Relaxed structures from a DFT study of the aqueous cleavage of the Si-O bond of Si(OH)F2-OSiH3 (a cluster model of SiO2) by water (helped by H2SO4); 3 further explicit waters, its parts already together

They can include metastable forms and fragments. Learned potentials proposed many of the starting structures.

The reactants' complex (2 F, 14 H, 10 O, 1 S and 2 Si atoms, singlet), relaxed in B3LYP-D4 in a continuum of water:
29
pbc="F F F"
O 1.679 -1.303 -1.036
Si 0.983 -2.19 0.11
F -0.616 -2.128 -0.006
F 1.309 -3.713 -0.246
O 1.441 -1.912 1.606
Si 1.493 -1.046 3.02
O 0.26 -0.839 -3.398
O 0.212 2.498 -0.883
S 1.077 1.916 0.154
O 0.24 0.742 0.819
O 1.425 2.871 1.186
O 2.226 1.196 -0.402
O -2.203 1.404 1.487
O -2.744 -0.207 -0.725
O -1.258 0.968 -2.426
H -2.471 1.126 2.378
H 0.127 -0.643 3.413
H 2.372 0.128 2.853
H 2.061 -1.958 4.039
H -0.645 0.255 -2.851
H 0.838 -0.522 -4.109
H 0.857 -1.068 -2.652
H -0.672 1.573 -1.871
H -0.679 1.041 1.117
H -2.434 2.346 1.426
H -2.254 -1.015 -0.493
H 1.94 -0.358 -0.833
H -2.68 0.356 0.08
H -1.886 0.483 -1.757

The products' complex (2 F, 14 H, 10 O, 1 S and 2 Si atoms, singlet), relaxed in B3LYP-D4 in a continuum of water:
29
pbc="F F F"
O -1.801 0.586 -0.967
Si -2.125 -0.555 0.122
F -2.485 -1.92 -0.622
F -3.42 -0.091 0.925
O -0.017 -0.363 -2.604
Si -0.132 -1.766 -3.493
O -0.707 0.541 3.371
O 2.618 0.117 1.341
S 2.54 -0.661 0.094
O 2.037 0.164 -1.008
O 3.751 -1.389 -0.208
O 1.463 -1.808 0.341
O 0.954 2.008 1.95
O -0.934 -0.901 1.155
O -0.373 2.829 -0.04
H -1.157 0.31 -1.69
H 0.079 -2.951 -2.626
H 0.875 -1.77 -4.582
H -1.5 -1.774 -4.055
H -1.539 0.939 3.678
H -0.315 0.11 4.149
H 1.62 1.299 1.66
H 0.429 2.337 1.111
H 0.302 1.535 2.553
H -0.901 2.089 -0.415
H 0.199 3.131 -0.764
H -0.849 -0.404 2.02
H 0.799 -0.198 -2.058
H 0.589 -1.445 0.66

An intermediate (2 F, 14 H, 10 O, 1 S and 2 Si atoms, singlet), relaxed in B3LYP-D4 in a continuum of water:
29
pbc="F F F"
O 0.102 -1.358 -1.846
Si -1.356 -1.044 -1.1
F -2.17 -0.923 -2.572
F -2.317 -2.272 -0.639
O -1.781 0.478 -0.61
Si -3.098 1.45 -0.92
O -0.611 0.344 2.604
O 3.341 -0.383 1.088
S 3.063 -1.471 0.138
O 2.569 -0.748 -1.188
O 4.253 -2.216 -0.21
O 1.94 -2.315 0.574
O 1.589 1.445 1.65
O -0.446 -1.245 0.491
O 0.571 2.101 -0.569
H 0.06 -1.429 -2.813
H -2.949 2.108 -2.238
H -3.123 2.471 0.151
H -4.337 0.641 -0.887
H -1.351 0.973 2.638
H -0.61 -0.112 3.462
H 2.266 0.711 1.466
H 1.215 1.745 0.723
H 0.805 1.03 2.125
H -0.234 1.543 -0.611
H 1.128 1.802 -1.307
H -0.585 -0.639 1.274
H 1.62 -0.992 -1.433
H 0.448 -1.693 0.559

An intermediate (2 F, 14 H, 10 O, 1 S and 2 Si atoms, singlet), relaxed in B3LYP-D4 in a continuum of water:
29
pbc="F F F"
O -1.358 1.16 -1.239
Si -1.571 -0.322 -0.536
F -2.625 -1.361 -1.211
F -2.688 0.268 0.539
O -0.328 -1.057 -1.829
Si -0.535 -2.372 -2.889
O -0.725 0.019 3.156
O 2.687 0.738 0.759
S 2.726 -0.381 -0.189
O 1.987 -0.057 -1.426
O 4.06 -0.881 -0.425
O 1.949 -1.589 0.476
O 0.761 1.905 2.08
O -0.544 -0.912 0.616
O -0.759 3.17 0.519
H -0.791 1.208 -2.023
H -0.905 -3.565 -2.104
H 0.782 -2.541 -3.537
H -1.579 -2.021 -3.87
H -1.578 0.305 3.523
H -0.302 -0.512 3.85
H 1.466 1.425 1.541
H 0.146 2.441 1.423
H 0.197 1.208 2.542
H -1.013 2.527 -0.188
H -0.301 3.896 0.067
H -0.73 -0.645 1.55
H 0.615 -0.679 -1.729
H 0.958 -1.374 0.556
